Relaxed structures: AlAs0.8125Sb0.1875/Al0.6875Ga0.3125As0.6875Sb0.3125 on AlAs0.8125Sb0.1875(110)

Each layer is strained to the substrate's lattice, and an alloy is one quasirandom cell.

Bulk Al0.6875Ga0.3125As0.6875Sb0.3125, strained in its (110) plane (11 Al, 11 As, 5 Ga and 5 Sb atoms), relaxed in r2SCAN+rVV10:
32
Lattice="8.1445 0 0 0 11.518 0 0 0 8.2693" pbc="T T T"
Al 3.962 5.765 0.919
Al 3.941 11.5 0.928
Al 0.11 0.081 1.023
As 1.991 4.311 0.998
Sb 6.139 4.321 0.997
Al 0.098 5.877 1.015
As 1.991 10.06 0.997
Sb 6.129 10.073 1.016
As 0.072 1.401 3.125
Sb 4.026 1.405 3.117
Al 6.222 2.795 3.102
Al 1.949 2.995 3.119
As 0.063 7.228 3.116
Sb 4.039 7.213 3.115
Ga 1.966 8.764 3.106
Ga 6.207 8.646 3.204
As 1.988 4.316 5.203
Sb 6.136 4.325 5.205
Al 0.111 5.865 5.185
As 2.009 10.068 5.197
As 6.144 10.067 5.212
Ga 0.028 11.509 5.195
Ga 3.958 5.746 5.258
Al 4.057 11.415 5.26
As 0.049 1.404 7.221
As 4.006 1.408 7.208
Al 6.115 2.687 7.234
Al 2.006 2.889 7.215
As 0.052 7.221 7.221
As 4.023 7.229 7.212
Ga 6.132 8.553 7.162
Al 2.013 8.67 7.224

A superlattice of the two layers (54 Al, 48 As, 10 Ga and 16 Sb atoms), relaxed in r2SCAN:
128
Lattice="8.1445 0 0 0 11.518 0 0 0 32.8369" pbc="T T T"
As 2.04 4.31 0.953
As 6.104 4.313 0.966
Al 0.003 5.708 0.962
Al 4.069 5.724 0.975
As 2.042 10.072 0.952
As 6.103 10.069 0.974
Al 0.014 11.465 1.008
Al 4.058 11.483 1.024
Al 6.109 2.831 2.905
Al 6.108 8.537 2.896
Al 2.035 8.559 2.871
As 0.02 1.473 2.962
As 4.052 1.476 2.979
Al 2.036 2.917 2.988
As 0.016 7.149 2.961
As 4.055 7.152 2.975
Sb 2.035 10.062 5.031
Sb 6.109 10.066 5.034
Al 0.001 0.17 5.051
Al 4.071 0.167 5.057
As 2.035 4.311 5.056
Sb 6.109 4.313 5.058
Al 0.097 5.828 5.056
Al 3.974 5.826 5.061
As 0.021 1.459 7.15
As 4.05 1.461 7.15
Al 2.034 2.902 7.114
As 0.017 7.166 7.14
As 4.055 7.167 7.14
Al 6.109 2.814 7.201
Al 2.035 8.577 7.199
Al 6.109 8.555 7.18
As 2.034 4.315 9.127
As 6.109 4.322 9.115
Al 0.005 5.709 9.127
Al 4.066 5.706 9.121
As 2.034 10.073 9.129
As 6.109 10.073 9.118
Al 0.014 11.484 9.128
Al 4.056 11.482 9.122
Al 6.109 2.825 11.036
As 0.014 1.458 11.11
As 4.057 1.463 11.092
Al 2.034 2.892 11.134
As 0.009 7.165 11.118
As 4.061 7.168 11.103
Al 2.035 8.565 11.051
Al 6.108 8.566 11.062
Al 0.011 0.157 13.206
Al 4.059 0.177 13.186
As 2.038 4.311 13.184
Sb 6.102 4.317 13.186
Al 0.106 5.813 13.197
Al 3.961 5.829 13.181
Sb 2.042 10.065 13.209
Sb 6.101 10.071 13.216
As 0.061 1.481 15.281
As 4.007 1.493 15.26
Al 6.117 2.755 15.285
Al 2.019 2.968 15.275
As 0.058 7.156 15.275
As 4.008 7.162 15.261
Al 6.117 8.453 15.293
Al 2.021 8.612 15.392
Al 3.949 11.506 17.213
Al 0.109 0.103 17.333
Al 3.957 5.744 17.265
As 1.985 4.316 17.364
Sb 6.145 4.331 17.354
Al 0.102 5.877 17.373
As 1.99 10.074 17.363
Sb 6.138 10.075 17.352
Sb 4.026 1.392 19.428
Al 6.222 2.782 19.441
Sb 4.04 7.231 19.442
As 0.073 1.394 19.458
Al 1.95 2.983 19.465
As 0.064 7.252 19.46
Ga 1.97 8.789 19.473
Ga 6.208 8.671 19.555
As 1.989 4.321 21.539
Sb 6.137 4.326 21.538
Al 0.11 5.871 21.52
Ga 0.026 11.516 21.54
Ga 3.96 5.754 21.586
As 2.012 10.082 21.56
As 6.141 10.079 21.565
Al 4.057 11.429 21.597
As 4.009 1.42 23.548
As 4.025 7.23 23.55
Ga 6.132 8.562 23.509
As 0.048 1.417 23.563
Al 6.116 2.702 23.58
Al 2.007 2.898 23.555
As 0.051 7.224 23.56
Al 2.015 8.671 23.572
Al 3.962 5.769 25.531
Al 3.942 11.511 25.54
Al 0.11 0.087 25.63
As 1.992 4.318 25.606
Sb 6.139 4.324 25.621
Al 0.099 5.88 25.622
As 1.994 10.07 25.603
Sb 6.128 10.079 25.634
As 0.077 1.41 27.73
Sb 4.02 1.411 27.737
Al 6.222 2.792 27.725
Al 1.949 3.011 27.73
As 0.069 7.233 27.719
Sb 4.032 7.213 27.733
Ga 1.967 8.778 27.71
Ga 6.206 8.64 27.815
Ga 0.016 0.009 29.803
As 1.984 4.315 29.826
Sb 6.144 4.325 29.826
Al 0.104 5.882 29.794
As 2.005 10.073 29.802
As 6.144 10.078 29.81
Ga 3.967 5.747 29.882
Al 4.063 11.422 29.886
Al 2.025 2.833 31.813
As 0.015 7.226 31.844
As 4.058 7.224 31.849
Al 2.026 8.638 31.803
Ga 6.12 8.631 31.8
As 0.013 1.394 31.85
As 4.055 1.392 31.857
Al 6.112 2.763 31.912
